Relaxed surfaces of As2BiSb6Al5Ga4 (P1)

Miller indices refer to the conventional cell with roughly a = 7.4 Å, b = 6.1 Å, c = 12.9 Å, alpha = 90.0°, beta = 106.8°, gamma = 65.9°. A slab's termination, or an adsorbate's site, needn't be the most stable one. Unless it was free, the lattice is the bulk crystal's, which may come from another functional.

A (100) slab (10 Al, 4 As, 2 Bi, 8 Ga and 12 Sb atoms), relaxed in r2SCAN with the first 12 atoms held:
36
Lattice="6.0633 0 0 0.0049 12.8818 0 0 0 25.2937" pbc="T T F"
Al 1.381 12.853 11.499
Bi 3.028 2.136 11.608
Ga 1.566 4.418 11.578
As 3.035 6.433 11.631
Al 1.639 8.485 11.609
Sb 3.045 10.756 11.562
Sb 0.007 4.321 13.74
Ga 4.492 6.463 13.663
Sb 6.063 8.583 13.725
Sb 0 -0.001 13.781
Ga 4.529 10.734 13.753
Al 4.511 2.147 13.888
Sb 3.173 2.109 7.068
Sb 3.256 6.457 7.056
Sb 3.199 10.772 7.079
Ga 1.966 4.321 7.812
Ga 1.942 8.581 7.808
Al 1.859 12.878 7.936
Al 4.602 2.04 9.349
Ga 4.581 10.819 9.377
Sb 6.015 4.319 9.471
Al 4.389 6.453 9.504
Sb 6.029 8.582 9.514
As 6.019 12.866 9.463
As 2.988 2.155 15.871
Sb 2.998 6.446 15.865
Sb 2.988 10.72 15.921
Ga 1.56 0.088 15.961
Al 1.537 4.203 15.975
Al 1.381 8.576 16.028
Al 4.843 2.13 17.461
Ga 5.05 6.55 17.507
Al 5.083 10.636 17.505
As 0.147 8.588 18.157
Sb 0.177 0.018 18.256
Bi 0.184 4.279 18.406

A (100) slab (10 Al, 4 As, 2 Bi, 8 Ga and 12 Sb atoms), relaxed in r2SCAN with the first 12 atoms held:
36
Lattice="6.0633 0 0 0.0049 12.8818 0 0 0 25.3471" pbc="T T F"
Sb 0.007 4.321 11.535
Ga 4.492 6.463 11.459
Sb 6.063 8.583 11.521
Ga 4.529 10.734 11.549
Sb 0 -0.001 11.576
Al 4.511 2.147 11.684
Ga 1.621 0.073 13.682
As 3.023 2.143 13.673
Al 1.633 4.211 13.663
Sb 3.034 6.477 13.672
Sb 3.034 10.704 13.73
Al 1.393 8.581 13.797
Sb 0.174 4.348 6.963
Sb 0.153 8.561 7.026
As 0.162 12.849 7.111
Al 5.12 2.051 7.74
Al 4.845 6.434 7.843
Ga 5.058 10.817 7.774
Ga 1.487 4.435 9.293
Al 1.562 8.476 9.317
Al 1.362 12.855 9.258
Bi 2.993 2.16 9.399
As 2.992 6.435 9.442
Sb 2.992 10.738 9.38
Sb 6.026 0.012 15.773
Al 4.351 2.106 15.805
Bi 6.01 4.29 15.824
As 6.019 8.602 15.815
Ga 4.547 6.594 15.874
Al 4.591 10.64 15.917
Ga 1.834 8.594 17.381
Ga 1.933 0.017 17.485
Al 2.013 4.286 17.53
Sb 3.227 6.535 18.208
Sb 3.166 10.696 18.209
Sb 3.276 2.107 18.274

A (32-3) slab (25 Al, 10 As, 5 Bi, 20 Ga and 30 Sb atoms), relaxed in r2SCAN with the first 18 atoms held:
90
Lattice="12.8742 0 0 0.0046 18.1951 0 0 0 23.3136" pbc="T T F"
Al 1.371 17.676 11.52
Ga 8.507 1.532 11.613
Al 7.185 15.508 11.647
Sb 3.537 1.041 11.682
Sb 10.702 3.035 11.698
Sb 5.052 5.031 11.69
Bi 12.168 7.072 11.679
Ga 4.29 7.563 11.672
Sb 6.429 9.112 11.669
Al 11.528 9.717 11.713
As 0.71 11.125 11.669
Al 5.839 11.724 11.722
As 7.888 13.124 11.695
Al 0.063 13.522 11.729
Sb 2.164 15.139 11.701
Sb 9.263 17.187 11.695
Ga 2.821 3.595 11.794
Ga 9.907 5.58 11.769
Bi 10.902 2.955 7.025
Sb 5.233 5.019 7.085
Sb 0.973 10.948 7.138
Sb 8.024 13.002 7.134
Sb 2.275 15.173 7.104
Sb 3.735 0.945 7.162
As 12.26 7.052 7.238
Sb 9.445 17.189 7.15
As 6.618 9.033 7.286
Al 0.409 13.433 7.798
Ga 3.317 3.424 7.888
Al 10.524 5.505 7.923
Al 4.831 7.52 7.918
Al 11.874 9.36 7.892
Al 6.115 11.327 7.891
Ga 7.558 15.487 7.857
Ga 8.862 1.428 7.967
Ga 1.741 17.604 7.98
Al 0.623 6.581 9.313
Al 6.414 4.423 9.425
Ga 7.78 8.601 9.439
Ga 3.513 14.684 9.43
As 12.825 0.044 9.546
Al 5.068 0.619 9.49
Al 12.132 2.453 9.466
Sb 2.815 8.108 9.522
Ga 9.13 12.641 9.547
Sb 5.693 16.195 9.539
Al 10.764 16.837 9.476
As 7.122 2.035 9.582
Sb 1.405 4.045 9.568
Sb 8.524 6.058 9.553
Sb 9.971 10.115 9.553
Ga 2.053 10.655 9.585
Sb 4.267 12.139 9.575
Bi 11.393 14.169 9.552
Bi 12.86 0.027 13.83
Sb 7.113 2.041 13.816
As 1.392 4.049 13.821
As 8.515 6.061 13.796
Sb 2.803 8.088 13.808
Sb 9.96 10.126 13.819
Al 2.019 10.652 13.765
Sb 4.247 12.156 13.831
Ga 9.179 12.672 13.84
Sb 11.392 14.165 13.842
Sb 5.726 16.193 13.823
Ga 4.924 0.537 13.908
Al 12.178 2.67 13.94
Al 6.472 4.634 13.948
Al 7.852 8.468 13.877
Ga 10.606 16.713 13.944
Al 0.705 6.439 13.968
Ga 3.532 14.709 13.983
Al 9.041 1.229 15.426
Al 3.16 3.385 15.38
Ga 10.263 5.424 15.384
Ga 4.711 7.468 15.487
Ga 11.848 9.476 15.515
Ga 6.143 11.495 15.52
Al 0.485 13.617 15.508
Al 7.659 15.636 15.508
Al 1.925 17.406 15.518
As 2.32 15.096 16.111
As 9.47 17.133 16.11
Sb 10.844 3.006 16.246
Sb 5.104 4.989 16.236
Sb 12.217 6.962 16.238
Sb 6.677 9.015 16.25
Sb 8.079 13.126 16.241
Sb 3.75 0.956 16.282
Bi 0.999 11.072 16.324

A (10-6) slab (25 Al, 10 As, 5 Bi, 20 Ga and 30 Sb atoms), relaxed in r2SCAN with the first 18 atoms held:
90
Lattice="6.0633 0 0 0.0049 38.5987 0 0 0 23.2749" pbc="T T F"
Al 4.669 12.889 11.543
Al 4.676 30.013 11.524
Sb 3.037 2.109 11.625
Al 4.413 4.391 11.598
As 3.028 6.446 11.622
Al 4.516 8.435 11.626
Bi 3.033 10.715 11.615
Ga 4.497 21.526 11.648
As 3.04 23.559 11.619
Al 4.429 25.621 11.618
Sb 3.036 27.897 11.621
Sb 3.039 32.122 11.595
Ga 4.534 34.302 11.625
Sb 3.05 36.494 11.648
Ga 4.658 0.003 11.699
Sb 3.044 15.016 11.653
Sb 3.039 19.313 11.661
Ga 4.602 17.178 11.751
Sb 2.823 2.08 7.005
Sb 2.868 14.976 7.044
Bi 2.753 23.53 6.961
Sb 2.801 6.403 7.073
Sb 2.917 10.8 7.088
Sb 2.868 27.964 7.126
Sb 2.901 32.168 7.087
As 2.88 19.327 7.217
As 2.886 36.43 7.215
Al 4.156 4.242 7.761
Ga 4.095 8.554 7.815
Al 3.967 17.254 7.845
Al 4.107 21.335 7.816
Al 4.123 25.722 7.793
Al 4.039 38.475 7.835
Ga 4.25 12.916 7.922
Ga 4.237 30.063 7.935
Ga 4.053 34.405 7.874
Al 1.657 36.445 9.349
Ga 1.578 2.114 9.381
Al 1.461 10.838 9.361
Al 1.559 14.878 9.388
Al 1.671 19.335 9.363
Ga 1.497 27.976 9.433
Al 1.492 32.052 9.384
Sb 0.052 4.302 9.513
Ga 1.646 6.445 9.492
Sb 0.042 8.571 9.483
As 0.056 12.89 9.511
Bi 0.046 17.144 9.469
Sb 0.053 21.464 9.52
Ga 1.646 23.607 9.508
Sb 0.038 25.741 9.518
As 0.054 30.02 9.5
Sb 0.052 34.305 9.475
Sb 0.044 38.561 9.469
As 0.057 17.126 13.749
Al 1.663 23.574 13.733
Sb 0.048 25.714 13.716
As 0.053 38.565 13.737
Bi 0.05 4.283 13.756
Al 1.686 6.481 13.763
Sb 0.055 8.601 13.775
Sb 0.029 12.896 13.803
Sb 0.05 21.437 13.76
Sb 0.043 30.049 13.778
Sb 0.044 34.292 13.782
Al 1.522 1.967 13.851
Ga 1.599 10.769 13.935
Ga 1.522 15.093 13.877
Al 1.484 19.173 13.854
Ga 1.578 27.893 13.868
Ga 1.64 32.162 13.869
Al 1.506 36.538 13.865
Al 4.25 17.102 15.317
Al 4.257 38.576 15.326
Ga 4.095 8.687 15.442
Al 4 12.767 15.402
Ga 4.097 21.449 15.418
Al 4.038 30.119 15.415
Al 4.039 34.161 15.409
Ga 4.07 4.342 15.486
Ga 4.165 25.754 15.464
As 2.855 32.142 16.03
As 2.88 10.709 16.057
Sb 2.898 19.221 16.146
Sb 2.885 2.08 16.168
Sb 2.807 6.528 16.209
Sb 2.859 15.028 16.194
Sb 2.826 23.609 16.164
Sb 2.841 27.899 16.233
Bi 2.847 36.454 16.297

A (02-3) slab (25 Al, 10 As, 5 Bi, 20 Ga and 30 Sb atoms), relaxed in r2SCAN with the first 18 atoms held:
90
Lattice="7.4292 0 0 -0.0329 31.5321 0 0 0 23.3017" pbc="T T F"
Al 3.727 28.831 11.52
Al 1.342 4.352 11.571
Sb 3.732 10.529 11.631
Al 6.014 21.833 11.607
Ga 1.209 25.383 11.649
Bi 6.188 3.503 11.657
Sb 1.261 7.001 11.651
Al 6.205 11.533 11.699
As 6.2 14.014 11.651
Ga 1.134 14.832 11.68
Sb 1.224 17.493 11.689
Al 3.699 18.522 11.72
As 3.676 21.013 11.667
Sb 6.141 24.506 11.706
Sb 1.188 28.023 11.674
Sb 3.68 31.497 11.694
Ga 6.226 0.795 11.777
Ga 3.767 7.878 11.782
Bi 3.54 0.092 7.012
Sb 6.129 3.653 7.07
Sb 1.166 7.118 7.102
Sb 5.937 24.641 7.083
Sb 1.081 28.107 7.147
As 3.62 10.603 7.232
Sb 5.973 14.14 7.153
As 1.069 17.54 7.233
Sb 3.435 21.101 7.153
Al 3.187 18.548 7.827
Ga 5.767 22.121 7.822
Al 5.86 1.169 7.891
Al 3.406 8.281 7.92
Ga 5.751 11.609 7.856
Al 0.875 15.206 7.883
Al 0.824 25.59 7.863
Ga 0.993 4.624 7.962
Ga 3.396 29.082 7.971
Al 2.53 11.294 9.331
Al 4.858 4.292 9.359
Ga 0.052 7.838 9.428
Al 0.122 18.326 9.368
Al 2.546 0.965 9.464
As 2.505 3.478 9.524
Sb -0.002 10.491 9.518
Sb 2.486 13.95 9.542
Bi 4.972 17.483 9.521
Sb 0.005 20.987 9.496
Sb 2.522 24.497 9.54
Al 4.998 25.513 9.465
As 4.97 28.013 9.52
Ga 7.35 28.831 9.456
Sb 4.975 6.965 9.578
Ga 5.017 14.766 9.58
Ga 2.534 21.834 9.573
Sb 0.012 31.502 9.591
Al 5.049 14.805 13.734
Sb 2.515 3.446 13.781
As 4.979 6.971 13.797
Sb 0.02 10.465 13.809
Sb 2.508 13.963 13.792
Sb 4.97 17.475 13.831
Bi 0.017 21.009 13.807
Al 2.617 21.847 13.777
Sb 2.484 24.507 13.828
Sb 4.957 28.031 13.764
As 0.007 31.499 13.803
Ga 2.419 0.775 13.905
Al 7.347 7.779 13.873
Ga 2.532 11.306 13.896
Al 0.018 29.003 13.923
Al 4.991 4.46 13.962
Ga 0.053 18.297 13.964
Ga 4.99 25.385 13.955
Al 5.883 1.044 15.32
Al 3.482 8.093 15.362
Al 0.94 15.286 15.439
Al 0.697 25.587 15.449
Ga 0.868 4.588 15.467
Ga 5.894 11.692 15.504
Ga 3.288 18.595 15.491
Al 5.787 22.277 15.508
Ga 3.275 29.095 15.472
As 1.139 17.618 16.087
As 5.992 24.63 16.095
Sb 3.575 0.061 16.212
Sb 3.63 10.587 16.235
Sb 6.053 14.223 16.167
Sb 3.5 21.129 16.216
Sb 6.047 3.526 16.252
Bi 1.099 7.135 16.308
Sb 0.985 28.102 16.268
